Relaxed structures from a DFT study of antisite disorder in PdAl (P213); long-range order parameter 0.75, where 1 is ordered and 0 random

They can include metastable forms, forms that only their symmetry keeps from distorting, and reference structures, such as a clean host or a free molecule. Many lattices were held, and may come from another functional. Learned potentials proposed many of the starting structures, and made any amorphous part.

A periodic cell (96 Al and 96 Pd atoms), relaxed in PBEsol with the lattice free:
192
Lattice="-0.0027 -9.7404 -9.7527 0.1026 -9.7869 9.7993 -14.6743 0.0748 -0.0789" pbc="T T T"
Pd -4.052 -9.251 -9.053
Pd -13.851 -9.009 -9.078
Pd -10.698 -11.267 -8.21
Al -1.619 -9.192 -8.165
Al -6.393 -8.909 -8.23
Al -11.468 -8.913 -8.117
Pd -5.553 -11.468 -8.021
Pd -0.591 -11.527 -7.952
Pd -8.949 -12.692 -6.777
Al -9.096 -8.005 -6.711
Pd -3.054 -10.565 -6.58
Al -12.901 -10.492 -6.596
Pd -7.83 -10.156 -6.646
Pd -4.477 -8.068 -6.594
Al -13.905 -7.967 -6.601
Pd -11.586 -12.674 -5.783
Al -10.223 -10.595 -5.757
Al -2.072 -8.006 -5.787
Pd -11.511 -8.128 -5.688
Pd -6.533 -12.736 -5.601
Al -5.409 -10.498 -5.592
Al -10.507 -5.806 -5.555
Pd -1.745 -12.983 -5.533
Al -0.82 -10.638 -5.532
Al -6.679 -8.129 -5.491
Pd -14.052 -13.94 -4.282
Pd -13.887 -9.124 -4.347
Pd -9.088 -8.877 -4.278
Pd -3.069 -6.305 -4.297
Pd -8.9 -13.494 -4.21
Pd -3.844 -9.058 -4.177
Al -12.94 -6.569 -4.194
Pd -13.848 -4.174 -4.172
Pd -9.258 -4.179 -4.242
Al -7.916 -11.134 -4.146
Al -8.105 -6.429 -4.135
Al -4.247 -4.132 -4.112
Al -12.9 -11.57 -4.047
Al -3.19 -11.516 -3.957
Pd -4.091 -13.894 -3.947
Al -6.593 -14.006 -3.383
Pd -11.452 -13.882 -3.283
Pd -10.46 -11.253 -3.267
Pd -6.432 -8.966 -3.255
Pd -5.689 -6.26 -3.323
Pd -5.621 -11.585 -3.191
Al -11.448 -8.959 -3.214
Al -1.567 -8.973 -3.17
Pd -0.586 -6.657 -3.18
Al -6.835 -3.889 -3.204
Al -1.709 -13.894 -3.069
Pd -0.677 -11.536 -3.11
Pd -10.521 -6.612 -3.125
Al -1.599 -4.254 -3.124
Al -11.482 -4.172 -3.097
Al -13.762 -13.105 -1.996
Al -9.147 -12.808 -1.863
Al -13.876 -8.07 -1.884
Al -4.204 -7.966 -1.897
Pd -12.961 -10.438 -1.838
Al -8.928 -8.052 -1.77
Pd -8.072 -5.544 -1.759
Al -9.007 -3.056 -1.795
Pd -8.151 -10.428 -1.683
Pd -3.103 -10.318 -1.738
Pd -12.941 -5.616 -1.731
Pd -3.204 -5.575 -1.658
Al -13.91 -3.208 -1.732
Pd -12.97 -15.529 -1.631
Pd -8.151 -15.191 -1.599
Pd -3.009 -15.38 -1.545
Al -4.108 -3.206 -1.509
Pd -4.168 -12.835 -1.286
Al -10.611 -15.052 -1.056
Al -5.569 -15.212 -0.993
Al -5.641 -10.512 -0.924
Al -10.474 -0.808 -0.897
Pd -6.469 -17.755 -0.772
Al -11.413 -17.721 -0.816
Al -0.745 -10.531 -0.786
Al -10.527 -5.664 -0.759
Al -5.682 -5.572 -0.822
Pd -11.501 -3.168 -0.766
Pd -6.881 -12.878 -0.693
Pd -11.596 -12.773 -0.671
Al -10.561 -10.441 -0.725
Pd -11.631 -8.033 -0.66
Pd -6.605 -7.96 -0.717
Pd -1.641 -8.034 -0.695
Al -0.729 -5.693 -0.744
Pd -1.671 -3.256 -0.668
Pd -6.611 -3.097 -0.695
Al -0.707 -0.865 -0.733
Pd -1.447 -17.932 -0.645
Al -0.671 -15.452 -0.581
Pd -1.468 -12.998 -0.561
Al -13.92 -12.781 0.532
Pd -9.042 -4.126 0.521
Pd -9.081 -18.642 0.619
Al -3.147 -11.329 0.641
Pd -4.189 -8.971 0.596
Al -12.998 -1.685 0.566
Al -3.104 -16.738 0.738
Al -7.853 -16.336 0.675
Al -3.708 -14.134 0.663
Al -7.998 -11.206 0.711
Pd -9.02 -8.885 0.684
Al -14.09 -8.755 0.707
Al -3.213 -6.566 0.718
Al -8.075 -6.472 0.705
Pd -13.943 -4.125 0.682
Al -13.106 -16.251 0.752
Al -9.037 -13.802 0.751
Al -12.849 -6.343 0.791
Pd -4.181 -4.193 0.804
Al -3.133 -1.828 0.847
Pd -12.657 -10.692 0.875
Al -8.115 -1.639 0.85
Pd -5.451 -16.143 1.414
Al -10.456 -16.114 1.584
Al -6.407 -13.851 1.645
Al -11.725 -13.65 1.619
Pd -5.524 -11.49 1.626
Al -6.479 -8.928 1.621
Pd -5.627 -6.555 1.584
Pd -0.754 -11.182 1.723
Al -1.91 -8.902 1.739
Pd -0.642 -6.682 1.741
Pd -10.462 -6.505 1.744
Al -1.663 -4.183 1.722
Al -11.28 -4.022 1.69
Al -11.223 -8.885 1.771
Al -6.615 -4.066 1.754
Pd -0.673 -16.532 1.89
Al -1.257 -13.824 1.93
Pd -10.247 -11.663 1.889
Pd -3.012 -15.278 2.838
Pd -8.117 -15.304 2.988
Pd -7.968 -10.318 3.012
Pd -8.142 -5.541 3.016
Pd -12.676 -15.39 3.126
Al -3.966 -12.893 3.096
Pd -13.777 -12.787 3.121
Pd -3.077 -5.673 3.147
Al -13.961 -3.299 3.147
Pd -3.189 -10.478 3.166
Al -4.203 -7.993 3.19
Pd -12.806 -5.512 3.191
Al -12.845 -10.377 3.294
Al -8.935 -7.908 3.317
Al -13.913 -7.808 3.348
Al -4.163 -3.361 3.327
Al -8.614 -12.771 3.434
Al -5.342 -15.574 3.917
Pd -6.222 -13.196 4.147
Al -5.719 -10.656 4.141
Pd -6.546 -8.171 4.118
Pd -11.468 -8.025 4.142
Pd -5.642 -5.577 4.092
Al -0.636 -15.357 4.191
Al -11.405 -12.948 4.175
Al -0.833 -10.639 4.201
Al -10.177 -10.49 4.192
Pd -1.743 -8.084 4.228
Al -0.825 -5.715 4.193
Al -10.423 -5.421 4.309
Pd -1.804 -13.027 4.353
Pd -13.945 -9.089 5.483
Pd -4.176 -9.118 5.45
Pd -8.156 -6.366 5.522
Pd -7.862 -11.476 5.595
Pd -8.961 -8.967 5.633
Al -13.026 -11.514 5.714
Al -3.063 -11.349 5.711
Al -3.319 -6.61 5.749
Al -12.895 -6.45 5.655
Al -11.411 -9.15 6.373
Pd -10.542 -11.562 6.497
Al -6.477 -9.141 6.519
Pd -5.687 -6.657 6.581
Pd -5.316 -11.608 6.672
Pd -0.664 -11.583 6.681
Al -1.774 -9.005 6.653
Pd -10.569 -6.822 6.725
Pd -0.722 -6.66 6.653
Al -13.93 -8.139 7.92
Al -8.7 -7.967 7.922
Pd -12.824 -10.408 8.011
Pd -3.927 -8.165 7.971
Pd -2.966 -10.688 8.183
Pd -7.911 -10.449 8.186
Al -5.471 -10.488 8.962

A periodic cell (96 Al and 96 Pd atoms), relaxed in PBEsol with the lattice free:
192
Lattice="4.8519 -9.7527 4.9261 14.6748 4.9018 -0.0682 -0.041 4.8196 14.7055" pbc="T T T"
Pd 5.646 0.682 0.66
Al 11.52 3.317 0.725
Al 3.213 0.605 1.484
Pd 4.187 -1.848 1.598
Al 8.032 0.68 1.575
Al 12.895 0.953 1.611
Pd 13.967 3.229 1.649
Al 9.015 3.186 1.7
Al 5.793 -3.318 3.004
Pd 6.66 -0.812 3.131
Pd 16.557 -0.657 3.111
Pd 11.731 -0.635 3.077
Al 5.786 1.707 3.085
Al 15.384 1.716 3.136
Pd 1.854 -0.724 3.163
Al 10.651 1.699 3.193
Pd 11.56 4.213 3.179
Pd 10.449 -3.045 3.269
Pd 8.224 1.775 3.891
Al 8.915 -5.693 4.023
Al 4.27 -0.85 3.992
Al 3.236 1.685 4.046
Al 9.085 -0.619 4.079
Pd 12.983 1.817 4.076
Al 14.058 4.042 4.053
Pd 13.14 -2.954 4.158
Al 3.248 -3.247 4.267
Al 8.137 -3.123 4.315
Pd 17.801 -3.125 4.286
Al 13.977 -0.499 4.298
Al 9.143 4.17 4.25
Al 4.165 -5.782 4.394
Pd 5.306 0.832 5.433
Pd 5.655 -4.089 5.534
Al 11.211 -1.827 5.475
Pd 10.647 0.691 5.513
Pd 15.782 0.858 5.493
Pd 5.559 -9.068 5.634
Al 11.268 -6.604 5.643
Pd 10.239 -4.306 5.649
Pd 0.702 0.761 5.56
Al 6.59 3.111 5.615
Al 6.506 -6.595 5.707
Pd 15.237 -4.107 5.715
Al 16.358 -1.652 5.666
Al 1.73 -1.578 5.682
Al 6.555 -1.391 5.693
Al 11.528 3.126 5.722
Pd 7.94 0.824 6.399
Pd 14.027 3.189 6.428
Pd 8.919 -6.774 6.544
Al 12.639 -4.088 6.462
Pd 4.173 -1.779 6.501
Pd 8.889 -1.812 6.474
Al 17.805 -4.137 6.558
Al 13.811 -1.797 6.633
Pd 13.336 0.57 6.571
Pd 9.053 3.305 6.567
Al 3.135 0.777 6.687
Pd 4.061 -6.68 6.823
Al 3.308 -4.217 6.784
Pd 4.078 3.148 6.762
Al 13.077 5.458 6.87
Al 8.198 -4.287 6.975
Pd 11.406 -0.818 7.835
Al 10.337 1.505 7.907
Al 5.612 -8.163 8.044
Pd 11.711 -5.716 8.017
Pd 1.824 -0.774 8.04
Pd 16.241 -0.699 8.043
Al 5.741 1.59 7.967
Pd 6.62 4.123 8.043
Pd 6.449 -5.694 8.081
Al 5.653 -3.208 8.105
Pd 11.352 4.084 8.053
Pd 10.424 -3.307 8.202
Al 15.428 -3.187 8.162
Pd 6.607 -0.797 8.162
Al 0.634 1.396 8.234
Al 15.263 1.833 8.183
Pd 13.073 -3.222 8.884
Pd 3.157 -3.194 9.022
Al 4.137 -0.838 8.994
Pd 12.691 1.608 8.986
Al 4.208 4.087 9.039
Al 8.986 4.07 8.992
Pd 9.109 -5.853 9.074
Al 9.161 -1.027 9.051
Al 13.648 -0.772 9.09
Pd 8.013 1.7 9.054
Pd 3.057 1.809 9.065
Pd 13.93 4.008 9.077
Pd 12.997 6.651 9.051
Al 4.057 -5.557 9.157
Pd 7.943 -3.246 9.236
Al 17.888 -3.236 9.278
Pd 15.221 0.671 10.419
Pd 10.362 0.806 10.432
Al 6.568 -6.549 10.463
Al 6.569 -1.682 10.487
Pd 11.423 -1.723 10.51
Al 16.295 -1.59 10.541
Pd 5.543 0.708 10.483
Al 6.541 3.169 10.483
Al 11.432 3.211 10.454
Pd 10.43 5.565 10.473
Pd 5.633 -4.222 10.636
Pd 15.569 -4.096 10.558
Pd 16.305 3.183 10.641
Pd 15.311 5.717 10.648
Pd 10.512 -4.256 10.745
Al 1.584 3.09 10.704
Al 3.075 0.476 11.237
Al 12.817 0.635 11.271
Al 8.038 0.794 11.342
Al 17.785 0.861 11.337
Al 12.944 -3.999 11.396
Al 12.875 5.646 11.351
Al 8.001 5.713 11.394
Pd 4.321 -1.763 11.504
Pd 18.878 -1.737 11.519
Pd 4.092 3.03 11.55
Pd 8.984 3.211 11.473
Al 8.144 -4.146 11.555
Pd 13.997 -1.721 11.581
Pd 13.877 8.029 11.569
Pd 8.849 -1.633 11.707
Pd 13.709 3.032 11.664
Pd 16.339 -0.573 12.808
Al 15.491 1.809 12.806
Al 5.74 1.724 12.871
Al 10.34 1.652 12.859
Pd 6.621 4.141 12.911
Pd 11.416 4.13 12.937
Al 10.506 6.596 12.861
Al 6.447 -5.773 13.034
Al 5.568 -3.268 13.026
Al 10.607 -3.05 13.018
Al 6.753 -0.774 13.049
Pd 11.611 -0.531 13.016
Al 15.195 6.591 13.047
Al 15.492 -3.136 13.068
Pd 1.746 3.99 13.059
Pd 16.382 4.408 13.122
Al 4.079 -0.844 13.792
Al 3.135 1.72 13.756
Pd 17.799 1.799 13.774
Al 4.2 4.173 13.839
Al 13.838 4.243 13.816
Pd 12.983 -3.263 13.874
Pd 7.994 1.523 13.884
Al 12.848 1.672 13.91
Al 8.964 4.134 13.875
Pd 12.824 6.589 13.924
Al 13.805 9.013 13.854
Pd 7.97 -3.158 13.983
Pd 8.009 6.634 14.001
Al 13.953 -0.948 14.074
Al 9.263 -0.827 14.216
Al 18.379 -0.663 14.204
Pd 5.459 0.531 15.237
Pd 5.624 -4.248 15.318
Pd 10.551 1.01 15.282
Pd 10.401 -4.248 15.397
Pd 16.173 -1.515 15.375
Pd 14.894 1.014 15.366
Al 6.592 3.039 15.383
Al 16.31 3.105 15.375
Al 11.279 3.369 15.416
Pd 10.397 5.769 15.368
Pd 11.351 -1.702 15.453
Al 1.602 3.108 15.493
Pd 15.272 5.493 15.485
Al 6.63 -1.747 15.599
Al 3.081 0.728 16.311
Pd 17.682 0.95 16.345
Pd 8.957 3.269 16.292
Al 8.01 -4.256 16.38
Pd 8.882 -1.902 16.503
Al 4.112 -1.751 16.457
Al 12.642 0.602 16.52
Al 13.831 3.171 16.491
Pd 13.783 -1.704 16.56
Pd 8.018 0.762 16.661
Al 10.513 -3.222 17.829
Al 5.495 -3.46 17.872
Al 15.519 1.6 17.871
Pd 6.332 -0.98 17.959
Pd 16.253 -0.763 18.009
Pd 11.346 -0.822 18.065
Pd 7.902 -3.269 18.842
Al 13.805 -0.674 18.803

A periodic cell (96 Al and 96 Pd atoms), relaxed in PBEsol with the lattice free:
192
Lattice="0.0256 -9.6903 -9.771 0.1197 -9.7728 9.8528 -14.6671 -4.7565 -0.0502" pbc="T T T"
Pd -14.083 -13.766 -9.272
Al -1.799 -8.727 -8.195
Pd -11.573 -13.556 -8.076
Al -5.546 -11.354 -8.119
Pd -0.705 -11.343 -8.043
Al -8.911 -13.001 -6.79
Al -13.755 -12.761 -6.82
Pd -7.967 -10.543 -6.71
Pd -3.301 -10.397 -6.688
Al -4.179 -12.938 -6.64
Pd -13.111 -15.149 -6.37
Pd -8.116 -15.266 -6.328
Al -10.6 -15.284 -5.804
Al -5.694 -15.333 -5.752
Al -0.946 -10.382 -5.768
Pd -6.666 -8.182 -5.702
Al -10.297 -10.718 -5.607
Pd -1.631 -7.932 -5.637
Pd -1.829 -12.8 -5.453
Al -5.64 -10.453 -5.549
Pd -11.578 -12.858 -5.431
Pd -6.601 -12.863 -5.388
Al -4.033 -13.978 -4.255
Pd -9.13 -8.9 -4.261
Pd -4.189 -8.789 -4.254
Pd -14.011 -18.662 -4.163
Al -14.007 -13.691 -4.237
Pd -13.593 -8.864 -4.212
Al -12.841 -16.229 -4.099
Al -8.947 -13.798 -4.093
Al -12.783 -11.188 -4.1
Al -7.965 -11.189 -4.088
Al -3.349 -11.236 -4.111
Al -3.115 -6.336 -4.074
Al -7.925 -16.422 -3.975
Pd -10.39 -16.024 -3.333
Al -0.631 -16.281 -3.175
Pd -10.312 -11.558 -3.209
Al -1.913 -8.772 -3.194
Al -6.544 -8.74 -3.202
Pd -0.523 -6.765 -3.179
Pd -1.537 -4.135 -3.202
Al -11.319 -18.452 -3.13
Pd -5.395 -16.209 -3.1
Al -11.45 -13.758 -3.055
Al -1.661 -13.777 -3.06
Pd -5.637 -11.2 -3.098
Al -0.773 -11.233 -3.111
Al -6.351 -13.678 -3.021
Pd -5.509 -6.439 -3.037
Al -11.217 -9.08 -2.809
Pd -3.964 -13.062 -1.985
Pd -8.086 -15 -1.864
Al -13.915 -17.672 -1.813
Pd -13.092 -15.2 -1.809
Pd -8.004 -10.157 -1.8
Al -14.007 -8.08 -1.793
Pd -7.982 -5.465 -1.808
Pd -12.937 -20.027 -1.693
Pd -13.032 -10.395 -1.72
Pd -3.054 -10.404 -1.706
Al -8.961 -7.844 -1.731
Pd -4.057 -3.264 -1.679
Al -4.074 -17.845 -1.575
Al -4.147 -8.061 -1.6
Pd -3.103 -5.767 -1.585
Pd -7.979 -20.072 -1.535
Al -3.14 -15.332 -1.494
Al -13.87 -12.79 -1.539
Pd -9.148 -17.549 -1.413
Al -8.992 -12.485 -1.28
Pd -1.529 -17.751 -1.005
Al -5.496 -20.264 -0.925
Al -10.444 -19.901 -0.916
Pd -6.644 -3.081 -0.917
Pd -6.462 -17.789 -0.772
Al -10.473 -15.381 -0.804
Al -0.753 -5.629 -0.8
Al -10.374 -5.487 -0.782
Al -5.769 -15.286 -0.718
Pd -11.462 -12.96 -0.658
Pd -6.539 -12.853 -0.697
Pd -6.534 -7.846 -0.697
Pd -11.637 -7.637 -0.741
Al -5.562 -5.405 -0.676
Pd -11.778 -17.624 -0.601
Pd -1.506 -12.96 -0.638
Al -5.746 -10.46 -0.638
Pd -10.543 -10.315 -0.614
Pd -1.664 -8.07 -0.648
Pd -1.569 -3.213 -0.605
Al -0.671 -15.487 -0.49
Al -0.76 -10.485 -0.529
Pd -9.068 -3.924 0.512
Al -8.1 -16.322 0.624
Pd -8.915 -8.537 0.619
Al -3.107 -1.739 0.626
Al -12.873 -21.196 0.715
Al -7.822 -21.164 0.707
Pd -4.158 -13.856 0.709
Al -3.197 -11.487 0.705
Al -12.776 -11.22 0.704
Pd -8.049 -11.149 0.749
Pd -13.845 -8.886 0.72
Pd -4.172 -18.963 0.774
Al -13.886 -18.554 0.793
Pd -2.988 -16.374 0.792
Al -12.877 -15.969 0.816
Pd -9.014 -13.911 0.761
Pd -13.9 -13.734 0.776
Pd -4.139 -9.067 0.76
Al -3.158 -6.601 0.82
Pd -8.978 -18.949 0.914
Al -7.93 -6.215 0.887
Pd -3.954 -4.163 0.862
Al -12.909 -6.314 0.993
Al -10.342 -21.157 1.606
Pd -5.684 -16.279 1.583
Al -11.217 -8.849 1.609
Pd -10.426 -6.401 1.625
Al -11.302 -18.591 1.661
Al -6.532 -18.611 1.651
Al -1.829 -13.942 1.693
Al -6.538 -13.815 1.678
Al -6.689 -8.987 1.739
Pd -5.513 -6.663 1.743
Pd -0.66 -6.559 1.675
Al -1.586 -4.101 1.744
Pd -6.562 -3.969 1.729
Pd -10.444 -16.291 1.771
Al -11.347 -13.751 1.752
Pd -0.593 -11.611 1.763
Pd -5.487 -11.459 1.783
Al -1.639 -8.999 1.753
Pd -0.428 -16.148 1.95
Pd -10.478 -11.391 1.926
Al -4.088 -17.611 3.144
Pd -8.06 -15.333 3.073
Al -13.769 -12.674 3.055
Pd -3.065 -10.521 3.15
Pd -12.858 -10.27 3.121
Pd -12.611 -20.01 3.161
Al -8.815 -17.778 3.174
Al -4.092 -13.081 3.198
Al -8.874 -12.846 3.214
Al -4.064 -8.151 3.206
Al -13.956 -7.918 3.193
Pd -12.903 -15.153 3.254
Pd -9.054 -8.119 3.277
Pd -3.138 -5.601 3.26
Al -13.837 -17.636 3.373
Pd -2.928 -15.35 3.357
Pd -7.897 -10.529 3.364
Al -0.698 -5.561 3.995
Al -10.44 -15.268 4.099
Pd -6.46 -12.959 4.07
Pd -1.641 -12.888 4.086
Al -0.742 -10.545 4.127
Pd -5.531 -15.515 4.167
Pd -11.488 -12.808 4.236
Al -5.543 -10.569 4.156
Al -10.333 -10.303 4.183
Pd -6.438 -8.081 4.24
Pd -11.608 -7.96 4.163
Pd -1.482 -8.02 4.238
Al -11.248 -18.003 4.404
Al -0.586 -15.243 4.404
Pd -8.891 -13.984 5.536
Al -13.769 -13.745 5.519
Al -12.726 -16.222 5.576
Al -7.772 -16.208 5.56
Pd -4.004 -13.839 5.584
Al -12.749 -11.115 5.574
Pd -4.032 -9.114 5.601
Al -3.198 -6.769 5.558
Pd -7.914 -11.51 5.828
Pd -8.961 -8.984 5.85
Al -2.87 -11.674 5.913
Al -6.358 -13.77 6.493
Pd -5.329 -11.431 6.51
Al -1.675 -9.142 6.512
Pd -10.392 -16.28 6.584
Al -11.16 -13.774 6.569
Pd -10.513 -11.289 6.609
Pd -0.312 -11.283 6.646
Al -6.5 -9.123 6.565
Al -8.846 -12.796 7.919
Al -12.777 -15.294 8.129
Al -13.729 -12.755 8.077
Pd -3.063 -10.447 8.091
Pd -11.352 -12.832 8.925
Al -0.749 -10.568 9.066
